Relaxed structures from a DFT study of these cases:
- trichloro(cyclopentadienyl)hafnium adsorbed on a full inhibitor layer of aniline (bound by aniline → C6H6N* + ½ H2; 1.9 per nm²) on bare Ru(0001)
- the reaction HfCpCl3 → C5H4Cl3Hf* + H* (by C-H scission; HfCpCl3 = trichloro(cyclopentadienyl)hafnium) at a full inhibitor layer of aniline (bound by aniline → C6H6N* + ½ H2; 1.9 per nm²) on bare Ru(0001)
- the reaction [C6H5N]H* + HfCpCl3 → [C6H5N]Hf(C5H5)Cl2* + HCl (HfCpCl3 = trichloro(cyclopentadienyl)hafnium) at a full inhibitor layer of aniline (bound by aniline → C6H6N* + ½ H2; 1.9 per nm²) on bare Ru(0001)
- the reaction HfCpCl3 → Hf(C5H5)Cl2* + Cl* (HfCpCl3 = trichloro(cyclopentadienyl)hafnium) at a full inhibitor layer of aniline (bound by aniline → C6H6N* + ½ H2; 1.9 per nm²) on bare Ru(0001)
- trichloro(cyclopentadienyl)hafnium adsorbed on a full inhibitor layer of aniline (bound by aniline → C6H6N* + ½ H2; 1.9 per nm²), less one molecule per cell, on bare Ru(0001)
- the reaction HfCpCl3 → Hf(C5H5)Cl2* + Cl* (HfCpCl3 = trichloro(cyclopentadienyl)hafnium) at a full inhibitor layer of aniline (bound by aniline → C6H6N* + ½ H2; 1.9 per nm²), less one molecule per cell, on bare Ru(0001)

They can include metastable forms and reference structures, such as a clean host or a free molecule. Learned potentials proposed many of the starting structures, and made any amorphous part.

A slab (C23Cl3H23HfN3Ru100), relaxed in r2SCAN+rVV10 with the first 50 atoms held:
153
Lattice="13.485 0 0 -6.7425 11.6784 0 0 0 27.5" pbc="T T F"
Ru 0 1.557 6
Ru 2.697 1.557 6
Ru 5.394 1.557 6
Ru 8.091 1.557 6
Ru 10.788 1.557 6
Ru -1.349 3.893 6
Ru 1.348 3.893 6
Ru 4.045 3.893 6
Ru 6.742 3.893 6
Ru 9.439 3.893 6
Ru -2.697 6.229 6
Ru 0 6.229 6
Ru 2.697 6.229 6
Ru 5.394 6.229 6
Ru 8.091 6.229 6
Ru -4.046 8.564 6
Ru -1.349 8.564 6
Ru 1.348 8.564 6
Ru 4.045 8.564 6
Ru 6.742 8.564 6
Ru -5.394 10.9 6
Ru -2.697 10.9 6
Ru 0 10.9 6
Ru 2.697 10.9 6
Ru 5.394 10.9 6
Ru 1.348 0.779 8.126
Ru 4.045 0.779 8.126
Ru 6.742 0.779 8.126
Ru 9.439 0.779 8.126
Ru 12.136 0.779 8.126
Ru 0 3.114 8.126
Ru 2.697 3.114 8.126
Ru 5.394 3.114 8.126
Ru 8.091 3.114 8.126
Ru 10.788 3.114 8.126
Ru -1.349 5.45 8.126
Ru 1.348 5.45 8.126
Ru 4.045 5.45 8.126
Ru 6.742 5.45 8.126
Ru 9.439 5.45 8.126
Ru -2.697 7.786 8.126
Ru 0 7.786 8.126
Ru 2.697 7.786 8.126
Ru 5.394 7.786 8.126
Ru 8.091 7.786 8.126
Ru -4.046 10.121 8.126
Ru -1.349 10.121 8.126
Ru 1.348 10.121 8.126
Ru 4.045 10.121 8.126
Ru 6.742 10.121 8.126
Ru 0.006 1.555 10.235
Ru 2.677 1.563 10.231
Ru 5.412 1.56 10.24
Ru 10.791 1.563 10.237
Ru -1.347 3.899 10.232
Ru 1.349 3.907 10.248
Ru 4.059 3.891 10.248
Ru 5.401 6.223 10.222
Ru -4.054 8.549 10.245
Ru -1.357 8.562 10.232
Ru 1.349 8.568 10.233
Ru 4.039 8.572 10.241
Ru 6.745 8.552 10.238
Ru -5.399 10.911 10.227
Ru -2.694 10.899 10.207
Ru 8.104 1.545 10.29
Ru 6.758 3.874 10.264
Ru 9.438 3.893 10.261
Ru -2.705 6.22 10.268
Ru -0.002 6.215 10.271
Ru 2.693 6.232 10.257
Ru 8.084 6.218 10.27
Ru 0.007 10.9 10.268
Ru 2.705 10.896 10.292
Ru 5.401 10.884 10.252
Ru 1.394 0.759 12.345
Ru 4.03 0.842 12.267
Ru 9.453 0.765 12.322
Ru 12.199 0.786 12.267
Ru 0.037 3.08 12.348
Ru 2.705 3.123 12.262
Ru 5.4 3.124 12.277
Ru 10.823 3.125 12.316
Ru 4.053 5.442 12.309
Ru 6.771 5.402 12.343
Ru 1.382 5.493 12.348
Ru 9.453 5.459 12.299
Ru -2.717 7.782 12.27
Ru -0.009 7.828 12.273
Ru 2.692 7.813 12.269
Ru 5.388 7.81 12.298
Ru 8.097 7.78 12.338
Ru -4.071 10.086 12.294
Ru -1.427 10.126 12.286
Ru 6.769 10.124 12.29
Ru 6.714 0.767 12.362
Ru 8.11 3.072 12.368
Ru -1.359 5.499 12.355
Ru 1.349 10.111 12.38
Ru 4.012 10.13 12.433
H 5.525 10.884 13.293
H 10.7 1.148 14.111
C 4.809 0.138 14.37
C 2.299 0.414 14.405
N 6.088 0.694 14.43
C 3.654 0.978 14.421
C -2.3 4.756 14.437
C 5.607 4.787 14.422
C 0.172 4.914 14.45
C 4.297 6.859 14.396
C 6.776 6.98 14.431
C 5.496 7.655 14.428
Cl 0.8 8.868 14.448
C -3.378 9.826 14.411
C -2.031 10.373 14.368
C -4.536 10.644 14.44
C 3.583 10.65 14.418
C -0.93 2.696 14.459
C 11.253 3.323 14.451
C 0.26 3.467 14.468
C 4.329 5.434 14.46
C 6.822 5.537 14.487
C -1.125 5.561 14.501
N 1.338 5.595 14.487
N 7.916 7.724 14.47
H 5.659 3.739 14.716
H 10.233 5.205 14.728
H 1.16 6.569 14.724
H 3.36 7.339 14.666
C 10.384 0.351 14.784
H -0.867 1.663 14.788
H 6.025 1.654 14.756
H 3.782 1.989 14.805
H 3.456 4.922 14.847
H 8.689 7.121 14.755
H -3.486 8.806 14.765
H -5.462 10.184 14.768
Cl 8.12 2.589 14.938
H 1.182 3.06 14.868
H 7.711 5.072 14.898
H -1.174 6.577 14.879
H 5.461 8.651 14.854
H 1.543 0.951 14.978
H 10.438 2.828 14.956
H -1.297 9.864 14.983
Hf 1.312 11.586 15.02
C 3.242 9.985 15.635
H 3.078 8.93 15.769
C 10.109 0.522 16.177
H 10.105 1.446 16.734
C 3.158 10.915 16.695
Cl 0.115 11.183 17.092
H 2.91 10.678 17.718

A slab (C23Cl2H22HfN3Ru100), relaxed in r2SCAN+rVV10 with the first 50 atoms held:
151
Lattice="13.485 0 0 -6.7425 11.6784 0 0 0 27.5" pbc="T T F"
Ru 0 1.557 6
Ru 2.697 1.557 6
Ru 5.394 1.557 6
Ru 8.091 1.557 6
Ru 10.788 1.557 6
Ru -1.349 3.893 6
Ru 1.348 3.893 6
Ru 4.045 3.893 6
Ru 6.742 3.893 6
Ru 9.439 3.893 6
Ru -2.697 6.229 6
Ru 0 6.229 6
Ru 2.697 6.229 6
Ru 5.394 6.229 6
Ru 8.091 6.229 6
Ru -4.046 8.564 6
Ru -1.349 8.564 6
Ru 1.348 8.564 6
Ru 4.045 8.564 6
Ru 6.742 8.564 6
Ru -5.394 10.9 6
Ru -2.697 10.9 6
Ru 0 10.9 6
Ru 2.697 10.9 6
Ru 5.394 10.9 6
Ru 1.348 0.779 8.126
Ru 4.045 0.779 8.126
Ru 6.742 0.779 8.126
Ru 9.439 0.779 8.126
Ru 12.136 0.779 8.126
Ru 0 3.114 8.126
Ru 2.697 3.114 8.126
Ru 5.394 3.114 8.126
Ru 8.091 3.114 8.126
Ru 10.788 3.114 8.126
Ru -1.349 5.45 8.126
Ru 1.348 5.45 8.126
Ru 4.045 5.45 8.126
Ru 6.742 5.45 8.126
Ru 9.439 5.45 8.126
Ru -2.697 7.786 8.126
Ru 0 7.786 8.126
Ru 2.697 7.786 8.126
Ru 5.394 7.786 8.126
Ru 8.091 7.786 8.126
Ru -4.046 10.121 8.126
Ru -1.349 10.121 8.126
Ru 1.348 10.121 8.126
Ru 4.045 10.121 8.126
Ru 6.742 10.121 8.126
Ru 2.686 1.559 10.245
Ru 10.795 1.557 10.229
Ru -1.341 3.9 10.233
Ru 1.347 3.905 10.248
Ru 4.057 3.889 10.246
Ru 6.744 3.88 10.248
Ru 9.44 3.892 10.242
Ru 5.399 6.224 10.222
Ru -1.35 8.558 10.232
Ru 1.346 8.559 10.245
Ru 4.04 8.569 10.247
Ru -5.385 10.905 10.249
Ru -2.698 10.902 10.221
Ru 5.396 10.899 10.244
Ru 5.399 1.548 10.262
Ru 8.094 1.548 10.255
Ru 0 1.563 10.26
Ru -2.704 6.231 10.262
Ru 0 6.217 10.264
Ru 2.699 6.231 10.263
Ru 8.083 6.23 10.275
Ru -4.048 8.56 10.261
Ru 6.755 8.556 10.256
Ru 0.004 10.906 10.274
Ru 2.698 10.91 10.259
Ru 12.14 0.741 12.295
Ru 1.373 0.796 12.291
Ru 4.015 0.836 12.328
Ru 9.438 0.828 12.329
Ru 0.042 3.105 12.348
Ru 2.707 3.129 12.266
Ru 5.422 3.115 12.292
Ru 8.13 3.085 12.289
Ru 10.801 3.116 12.318
Ru 4.058 5.434 12.323
Ru 6.784 5.381 12.345
Ru 9.45 5.445 12.287
Ru 1.377 5.486 12.347
Ru -2.695 7.796 12.282
Ru 0.002 7.8 12.262
Ru 2.684 7.792 12.271
Ru 5.396 7.784 12.295
Ru -4.054 10.11 12.337
Ru -1.355 10.097 12.294
Ru 1.389 10.082 12.334
Ru 6.731 10.144 12.28
Ru 4.082 10.158 12.303
Ru 6.744 0.773 12.385
Ru -1.372 5.517 12.355
Ru 8.101 7.776 12.357
Cl 5.501 10.89 14.328
C 5.236 0.006 14.415
C 2.75 0.169 14.405
C 11.175 3.407 14.441
C 5.659 4.661 14.41
C -2.352 4.843 14.427
C 4.314 6.716 14.436
C 6.802 6.877 14.439
C 5.505 7.527 14.426
C -2.938 9.63 14.433
C -1.622 10.23 14.424
N 6.469 0.567 14.454
C 4.036 0.816 14.469
C -1.029 2.762 14.477
C 0.182 3.504 14.488
C 0.128 4.955 14.459
C 4.368 5.294 14.477
C 6.866 5.433 14.491
C -1.158 5.619 14.504
N 1.3 5.632 14.495
N 7.924 7.656 14.488
C -4.119 10.418 14.489
H 1.872 0.761 14.68
H 5.731 3.6 14.669
H 10.192 5.322 14.701
H 1.122 6.617 14.7
H 3.387 7.191 14.746
H -3.016 8.587 14.741
Hf 8.398 0.341 14.782
H -0.993 1.724 14.778
H 10.324 2.877 14.835
H 8.715 7.076 14.767
Cl 1.717 9.531 14.751
H -5.042 9.968 14.834
H 4.118 1.817 14.879
H 1.087 3.07 14.9
H 3.508 4.756 14.855
H 7.771 4.969 14.872
H -1.186 6.641 14.874
H 5.461 8.51 14.878
H -0.811 9.69 14.898
H 10.992 1.417 16.307
H 8.866 3.093 16.311
C 9.979 1.165 16.574
C 8.856 2.043 16.563
C 7.735 1.32 17.034
C 2.793 11.584 17.016
H 6.73 1.702 17.122
H 3.402 10.697 17.105
C 1.403 11.676 17.29
H 0.767 10.869 17.622

A slab (C23Cl3H23HfN3Ru100), relaxed in r2SCAN+rVV10 with the first 50 atoms held:
153
Lattice="13.485 0 0 -6.7425 11.6784 0 0 0 27.5" pbc="T T F"
Ru 0 1.557 6
Ru 2.697 1.557 6
Ru 5.394 1.557 6
Ru 8.091 1.557 6
Ru 10.788 1.557 6
Ru -1.349 3.893 6
Ru 1.348 3.893 6
Ru 4.045 3.893 6
Ru 6.742 3.893 6
Ru 9.439 3.893 6
Ru -2.697 6.229 6
Ru 0 6.229 6
Ru 2.697 6.229 6
Ru 5.394 6.229 6
Ru 8.091 6.229 6
Ru -4.046 8.564 6
Ru -1.349 8.564 6
Ru 1.348 8.564 6
Ru 4.045 8.564 6
Ru 6.742 8.564 6
Ru -5.394 10.9 6
Ru -2.697 10.9 6
Ru 0 10.9 6
Ru 2.697 10.9 6
Ru 5.394 10.9 6
Ru 1.348 0.779 8.126
Ru 4.045 0.779 8.126
Ru 6.742 0.779 8.126
Ru 9.439 0.779 8.126
Ru 12.136 0.779 8.126
Ru 0 3.114 8.126
Ru 2.697 3.114 8.126
Ru 5.394 3.114 8.126
Ru 8.091 3.114 8.126
Ru 10.788 3.114 8.126
Ru -1.349 5.45 8.126
Ru 1.348 5.45 8.126
Ru 4.045 5.45 8.126
Ru 6.742 5.45 8.126
Ru 9.439 5.45 8.126
Ru -2.697 7.786 8.126
Ru 0 7.786 8.126
Ru 2.697 7.786 8.126
Ru 5.394 7.786 8.126
Ru 8.091 7.786 8.126
Ru -4.046 10.121 8.126
Ru -1.349 10.121 8.126
Ru 1.348 10.121 8.126
Ru 4.045 10.121 8.126
Ru 6.742 10.121 8.126
Ru 2.679 1.559 10.233
Ru 5.418 1.557 10.243
Ru 10.79 1.57 10.247
Ru -1.347 3.889 10.233
Ru 1.355 3.9 10.242
Ru 9.439 3.895 10.248
Ru 5.4 6.228 10.225
Ru -4.051 8.558 10.248
Ru -1.347 8.561 10.23
Ru 1.352 8.568 10.237
Ru 6.746 8.56 10.245
Ru -5.399 10.906 10.241
Ru -2.689 10.891 10.221
Ru 8.102 1.548 10.291
Ru 0.008 1.55 10.255
Ru 4.058 3.893 10.251
Ru 6.754 3.884 10.258
Ru -2.705 6.218 10.257
Ru 0.004 6.209 10.262
Ru 2.7 6.234 10.26
Ru 8.083 6.224 10.272
Ru 4.042 8.573 10.251
Ru -0.006 10.902 10.27
Ru 2.694 10.914 10.267
Ru 5.4 10.895 10.256
Ru 4.043 0.845 12.269
Ru 9.469 0.758 12.317
Ru 12.187 0.769 12.268
Ru 2.706 3.123 12.264
Ru 5.406 3.128 12.268
Ru 8.115 3.088 12.347
Ru 10.821 3.128 12.336
Ru 4.055 5.445 12.322
Ru 6.763 5.422 12.338
Ru -1.351 5.467 12.322
Ru 1.371 5.501 12.345
Ru 9.453 5.463 12.289
Ru -2.728 7.749 12.285
Ru 0.017 7.783 12.269
Ru 2.681 7.806 12.271
Ru 5.387 7.83 12.307
Ru 8.106 7.793 12.342
Ru -4.048 10.094 12.32
Ru 1.349 10.087 12.323
Ru 4.048 10.142 12.292
Ru 6.744 10.152 12.277
Ru 1.399 0.748 12.358
Ru 6.716 0.778 12.368
Ru 0.044 3.077 12.358
Ru -1.397 10.135 12.364
H -1.335 8.489 13.267
C 4.812 0.292 14.418
C 2.291 0.52 14.418
C 3.64 1.106 14.42
C -0.78 2.581 14.45
C 0.107 4.899 14.448
C 4.274 7.019 14.405
C 6.758 7.079 14.431
C 5.492 7.78 14.441
C -2.002 10.527 14.433
N 6.086 0.869 14.48
C 11.349 3.083 14.478
C 0.331 3.466 14.468
C -2.343 4.49 14.482
C 5.533 4.914 14.456
C -1.246 5.41 14.486
C 4.272 5.588 14.477
C 6.768 5.632 14.482
N 1.204 5.696 14.475
N 7.916 7.794 14.472
C -3.347 9.956 14.459
C -4.516 10.751 14.473
Cl 3.76 11.566 14.491
H 5.992 1.866 14.653
H 0.933 6.659 14.684
H 3.354 7.532 14.685
Cl 1.327 9.459 14.676
H -0.629 1.553 14.765
H 3.743 2.137 14.758
Cl 8.232 2.786 14.796
H 1.297 3.149 14.847
H 5.56 3.871 14.766
H 10.16 4.854 14.78
H 8.677 7.179 14.764
H 5.482 8.786 14.849
H -3.442 8.935 14.811
H -5.434 10.275 14.802
H 10.595 2.455 14.924
H 3.384 5.102 14.863
H 7.644 5.157 14.905
H -1.395 6.413 14.87
H 1.537 1.05 15
H -1.254 10.051 15.066
Hf 8 0.235 15.328
C 0.37 11.255 17.214
H 6.264 1.647 17.277
H 2.121 9.864 17.326
C 7.128 1.001 17.378
C 1.742 10.874 17.406
C 9.302 0.341 17.586
C 8.456 1.467 17.57
H 10.377 0.366 17.715
H 8.78 2.494 17.679

A slab (C17Cl3H17HfN2Ru100), relaxed in r2SCAN+rVV10 with the first 50 atoms held:
140
Lattice="13.485 0 0 -6.7425 11.6784 0 0 0 25" pbc="T T F"
Ru 0 1.557 6
Ru 2.697 1.557 6
Ru 5.394 1.557 6
Ru 8.091 1.557 6
Ru 10.788 1.557 6
Ru -1.349 3.893 6
Ru 1.348 3.893 6
Ru 4.045 3.893 6
Ru 6.742 3.893 6
Ru 9.439 3.893 6
Ru -2.697 6.229 6
Ru 0 6.229 6
Ru 2.697 6.229 6
Ru 5.394 6.229 6
Ru 8.091 6.229 6
Ru -4.046 8.564 6
Ru -1.349 8.564 6
Ru 1.348 8.564 6
Ru 4.045 8.564 6
Ru 6.742 8.564 6
Ru -5.394 10.9 6
Ru -2.697 10.9 6
Ru 0 10.9 6
Ru 2.697 10.9 6
Ru 5.394 10.9 6
Ru 1.348 0.779 8.126
Ru 4.045 0.779 8.126
Ru 6.742 0.779 8.126
Ru 9.439 0.779 8.126
Ru 12.136 0.779 8.126
Ru 0 3.114 8.126
Ru 2.697 3.114 8.126
Ru 5.394 3.114 8.126
Ru 8.091 3.114 8.126
Ru 10.788 3.114 8.126
Ru -1.349 5.45 8.126
Ru 1.348 5.45 8.126
Ru 4.045 5.45 8.126
Ru 6.742 5.45 8.126
Ru 9.439 5.45 8.126
Ru -2.697 7.786 8.126
Ru 0 7.786 8.126
Ru 2.697 7.786 8.126
Ru 5.394 7.786 8.126
Ru 8.091 7.786 8.126
Ru -4.046 10.121 8.126
Ru -1.349 10.121 8.126
Ru 1.348 10.121 8.126
Ru 4.045 10.121 8.126
Ru 6.742 10.121 8.126
Ru -1.331 3.889 10.249
Ru 1.349 3.9 10.245
Ru 6.738 3.885 10.246
Ru 9.433 3.893 10.22
Ru 5.388 6.227 10.228
Ru -1.347 8.556 10.245
Ru 4.041 8.564 10.243
Ru -5.393 10.903 10.242
Ru -2.694 10.903 10.224
Ru 5.393 10.896 10.222
Ru 5.395 1.55 10.264
Ru -0.016 1.578 10.273
Ru 2.686 1.563 10.252
Ru 8.099 1.552 10.263
Ru 10.791 1.563 10.286
Ru 4.05 3.89 10.251
Ru -2.694 6.233 10.261
Ru 0.009 6.226 10.261
Ru 2.697 6.23 10.256
Ru 8.079 6.237 10.278
Ru -4.045 8.559 10.262
Ru 1.345 8.564 10.254
Ru 6.747 8.556 10.266
Ru -0.004 10.907 10.257
Ru 2.704 10.913 10.258
Ru 1.359 0.807 12.27
Ru 4.032 0.826 12.337
Ru 9.449 0.761 12.324
Ru 2.688 3.14 12.271
Ru 5.403 3.111 12.294
Ru 8.107 3.092 12.274
Ru 4.028 5.436 12.343
Ru 6.766 5.404 12.337
Ru 9.456 5.442 12.28
Ru -1.331 5.488 12.307
Ru 1.346 5.463 12.294
Ru -2.665 7.777 12.295
Ru 0.036 7.758 12.293
Ru 2.651 7.816 12.307
Ru 5.379 7.815 12.319
Ru -4.041 10.131 12.314
Ru -1.318 10.085 12.325
Ru 1.395 10.103 12.284
Ru 4.003 10.132 12.282
Ru 6.727 10.129 12.273
Ru 12.14 0.721 12.373
Ru 6.782 0.791 12.361
Ru 0.043 3.119 12.388
Ru 10.759 3.124 12.351
Ru 8.107 7.788 12.359
C 2.995 0.071 14.439
Cl -2.629 4.715 14.354
C 5.527 4.828 14.44
C 4.315 6.969 14.434
C 6.808 6.967 14.444
C -2.608 9.574 14.417
C -1.261 11.674 14.449
N 6.654 0.686 14.501
C 4.249 0.755 14.473
C 4.278 5.536 14.491
C 6.783 5.518 14.486
C 5.552 7.698 14.452
N 7.97 7.676 14.491
C -1.327 10.223 14.473
C -3.834 10.317 14.464
Cl 6.256 11.515 14.514
H 7.414 0.05 14.743
H 2.113 0.639 14.727
Hf 11.516 2.043 14.675
H 5.531 3.77 14.712
H 8.734 7.05 14.749
H 3.408 7.508 14.712
H -2.647 8.515 14.685
H 4.299 1.756 14.887
Cl 0.23 3.144 14.932
H 3.409 5.048 14.92
H 7.657 5.004 14.877
H 5.575 8.7 14.866
H -0.476 9.681 14.874
H -4.721 9.828 14.851
H 8.403 2.086 15.305
H 2.872 11.363 15.437
C 9.314 1.866 15.845
C 9.937 0.591 15.932
C 10.074 2.765 16.627
C 11.068 0.715 16.774
H 9.864 3.813 16.768
H 5.011 11.602 17.031
C 11.168 2.062 17.187
H 11.935 2.479 17.821

A slab (C17Cl3H17HfN2Ru100), relaxed in r2SCAN+rVV10 with the first 50 atoms held:
140
Lattice="13.485 0 0 -6.7425 11.6784 0 0 0 25" pbc="T T F"
Ru 0 1.557 6
Ru 2.697 1.557 6
Ru 5.394 1.557 6
Ru 8.091 1.557 6
Ru 10.788 1.557 6
Ru -1.349 3.893 6
Ru 1.348 3.893 6
Ru 4.045 3.893 6
Ru 6.742 3.893 6
Ru 9.439 3.893 6
Ru -2.697 6.229 6
Ru 0 6.229 6
Ru 2.697 6.229 6
Ru 5.394 6.229 6
Ru 8.091 6.229 6
Ru -4.046 8.564 6
Ru -1.349 8.564 6
Ru 1.348 8.564 6
Ru 4.045 8.564 6
Ru 6.742 8.564 6
Ru -5.394 10.9 6
Ru -2.697 10.9 6
Ru 0 10.9 6
Ru 2.697 10.9 6
Ru 5.394 10.9 6
Ru 1.348 0.779 8.126
Ru 4.045 0.779 8.126
Ru 6.742 0.779 8.126
Ru 9.439 0.779 8.126
Ru 12.136 0.779 8.126
Ru 0 3.114 8.126
Ru 2.697 3.114 8.126
Ru 5.394 3.114 8.126
Ru 8.091 3.114 8.126
Ru 10.788 3.114 8.126
Ru -1.349 5.45 8.126
Ru 1.348 5.45 8.126
Ru 4.045 5.45 8.126
Ru 6.742 5.45 8.126
Ru 9.439 5.45 8.126
Ru -2.697 7.786 8.126
Ru 0 7.786 8.126
Ru 2.697 7.786 8.126
Ru 5.394 7.786 8.126
Ru 8.091 7.786 8.126
Ru -4.046 10.121 8.126
Ru -1.349 10.121 8.126
Ru 1.348 10.121 8.126
Ru 4.045 10.121 8.126
Ru 6.742 10.121 8.126
Ru 2.688 1.562 10.235
Ru 10.801 1.557 10.236
Ru 1.346 3.9 10.25
Ru 4.055 3.888 10.244
Ru 9.445 3.914 10.246
Ru 0.012 6.224 10.227
Ru 5.391 6.229 10.223
Ru -1.343 8.552 10.243
Ru 4.042 8.566 10.245
Ru 6.746 8.562 10.247
Ru -5.391 10.901 10.25
Ru -2.699 10.902 10.225
Ru 8.091 1.549 10.251
Ru -0.01 1.566 10.26
Ru 5.394 1.551 10.26
Ru -1.345 3.89 10.283
Ru 6.739 3.885 10.255
Ru -2.705 6.211 10.275
Ru 2.702 6.23 10.253
Ru 8.089 6.233 10.273
Ru -4.043 8.563 10.268
Ru 1.35 8.571 10.264
Ru 0 10.906 10.259
Ru 2.701 10.902 10.26
Ru 5.399 10.904 10.251
Ru 12.167 0.74 12.303
Ru 1.314 0.811 12.295
Ru 4.026 0.822 12.316
Ru 6.754 0.784 12.342
Ru 9.47 0.759 12.305
Ru 0.049 3.099 12.339
Ru 2.661 3.125 12.274
Ru 5.389 3.111 12.293
Ru 8.112 3.108 12.281
Ru 1.357 5.429 12.287
Ru 4.032 5.427 12.343
Ru 6.763 5.425 12.315
Ru 9.476 5.461 12.324
Ru -2.692 7.769 12.286
Ru 0.055 7.769 12.287
Ru 2.68 7.825 12.305
Ru 5.38 7.827 12.313
Ru -4.053 10.134 12.324
Ru -1.318 10.079 12.328
Ru 1.396 10.102 12.289
Ru 4.049 10.153 12.291
Ru 6.72 10.16 12.284
Ru 10.788 3.098 12.378
Ru -1.318 5.494 12.381
Ru 8.098 7.79 12.357
Cl 9.443 2.34 14.304
C 4.186 0.7 14.448
C 5.401 4.867 14.442
C 4.234 7.031 14.416
C 6.726 6.982 14.426
C 5.486 7.733 14.445
C -2.546 9.515 14.427
C -3.784 11.635 14.433
C -1.289 11.669 14.434
N 6.598 0.731 14.461
C 6.677 5.53 14.461
C 4.174 5.599 14.497
N 7.898 7.678 14.462
C -3.802 10.207 14.477
C -1.296 10.217 14.481
Cl -0.504 6.335 14.602
H 7.391 0.156 14.747
H 2.045 0.476 14.719
H 5.389 3.812 14.722
Hf -1.732 4.085 14.733
H 3.336 7.591 14.687
H -2.543 8.456 14.699
H 1.011 2.523 14.841
H 8.653 7.063 14.769
H 4.195 1.696 14.879
H 7.531 5.002 14.869
H 3.286 5.127 14.9
H 5.528 8.738 14.852
H -4.672 9.679 14.851
H -0.415 9.713 14.868
H 12.293 1.008 15.147
C 0.199 2.712 15.53
C -0.963 1.913 15.695
Cl 9.935 5.338 15.741
C 0.112 3.8 16.431
H 0.836 4.593 16.534
C 11.725 2.515 16.697
H 10.761 2.166 17.035
C -1.097 3.68 17.151
H -1.472 4.374 17.887

A slab (C17Cl3H17HfN2Ru100), relaxed in r2SCAN+rVV10 with the first 50 atoms held:
140
Lattice="13.485 0 0 -6.7425 11.6784 0 0 0 25" pbc="T T F"
Ru 0 1.557 6
Ru 2.697 1.557 6
Ru 5.394 1.557 6
Ru 8.091 1.557 6
Ru 10.788 1.557 6
Ru -1.349 3.893 6
Ru 1.348 3.893 6
Ru 4.045 3.893 6
Ru 6.742 3.893 6
Ru 9.439 3.893 6
Ru -2.697 6.229 6
Ru 0 6.229 6
Ru 2.697 6.229 6
Ru 5.394 6.229 6
Ru 8.091 6.229 6
Ru -4.046 8.564 6
Ru -1.349 8.564 6
Ru 1.348 8.564 6
Ru 4.045 8.564 6
Ru 6.742 8.564 6
Ru -5.394 10.9 6
Ru -2.697 10.9 6
Ru 0 10.9 6
Ru 2.697 10.9 6
Ru 5.394 10.9 6
Ru 1.348 0.779 8.126
Ru 4.045 0.779 8.126
Ru 6.742 0.779 8.126
Ru 9.439 0.779 8.126
Ru 12.136 0.779 8.126
Ru 0 3.114 8.126
Ru 2.697 3.114 8.126
Ru 5.394 3.114 8.126
Ru 8.091 3.114 8.126
Ru 10.788 3.114 8.126
Ru -1.349 5.45 8.126
Ru 1.348 5.45 8.126
Ru 4.045 5.45 8.126
Ru 6.742 5.45 8.126
Ru 9.439 5.45 8.126
Ru -2.697 7.786 8.126
Ru 0 7.786 8.126
Ru 2.697 7.786 8.126
Ru 5.394 7.786 8.126
Ru 8.091 7.786 8.126
Ru -4.046 10.121 8.126
Ru -1.349 10.121 8.126
Ru 1.348 10.121 8.126
Ru 4.045 10.121 8.126
Ru 6.742 10.121 8.126
Ru 2.688 1.562 10.246
Ru 10.8 1.553 10.23
Ru 1.347 3.904 10.24
Ru 6.738 3.883 10.244
Ru 9.442 3.907 10.215
Ru 5.391 6.231 10.227
Ru -1.345 8.555 10.24
Ru 4.046 8.565 10.246
Ru -2.691 10.901 10.226
Ru 5.398 10.902 10.238
Ru 5.399 1.548 10.263
Ru 8.095 1.549 10.253
Ru -0.019 1.57 10.276
Ru -1.34 3.893 10.277
Ru 4.055 3.892 10.254
Ru -2.696 6.222 10.276
Ru 0.006 6.22 10.264
Ru 2.698 6.23 10.257
Ru 8.084 6.236 10.268
Ru -4.041 8.56 10.269
Ru 1.346 8.564 10.26
Ru 6.75 8.556 10.26
Ru -5.383 10.901 10.25
Ru -0.003 10.906 10.263
Ru 2.7 10.901 10.255
Ru 12.12 0.749 12.343
Ru 1.359 0.8 12.266
Ru 4.035 0.829 12.33
Ru 9.459 0.771 12.286
Ru 2.699 3.147 12.264
Ru 5.406 3.112 12.295
Ru 8.144 3.104 12.271
Ru 10.733 3.091 12.293
Ru 4.035 5.44 12.338
Ru 6.776 5.4 12.332
Ru 9.457 5.415 12.285
Ru 1.359 5.468 12.293
Ru -2.682 7.771 12.287
Ru 0.057 7.774 12.285
Ru 2.657 7.815 12.306
Ru 5.386 7.811 12.321
Ru -4.03 10.13 12.319
Ru -1.314 10.081 12.341
Ru 1.393 10.104 12.29
Ru 4.014 10.147 12.288
Ru 6.729 10.147 12.282
Ru 6.783 0.797 12.358
Ru 0.062 3.109 12.38
Ru -1.342 5.5 12.378
Ru 8.114 7.782 12.355
C 2.991 0.052 14.426
C 5.531 4.807 14.426
C 6.826 6.94 14.442
C 4.334 6.957 14.443
C -2.556 9.588 14.443
Cl 6.144 11.262 14.39
C 5.487 0.041 14.451
C 4.232 0.768 14.465
N 6.643 0.761 14.496
C 4.285 5.524 14.488
C 6.79 5.493 14.482
N 7.996 7.639 14.487
C 5.574 7.678 14.453
C -3.801 10.298 14.47
C -1.292 10.266 14.492
H 2.09 0.595 14.706
Hf -1.881 3.436 14.68
H 5.532 3.749 14.699
H 8.759 7.006 14.736
H 3.433 7.501 14.725
H -2.572 8.533 14.718
H 7.423 0.16 14.766
Cl 0.538 3.012 14.834
H 4.252 1.77 14.881
H 3.416 5.039 14.918
H 7.661 4.972 14.868
Cl -1.574 5.859 14.875
H 5.603 8.682 14.86
H -0.425 9.747 14.891
H -4.682 9.793 14.85
H 8.52 2.684 15.189
H 10.249 0.648 15.286
C 9.448 2.68 15.744
C 10.351 1.589 15.81
C 9.965 3.718 16.553
C 11.416 1.95 16.67
H 9.52 4.691 16.704
H 12.27 1.334 16.908
C 11.183 3.269 17.125
H -1.659 3.84 17.778
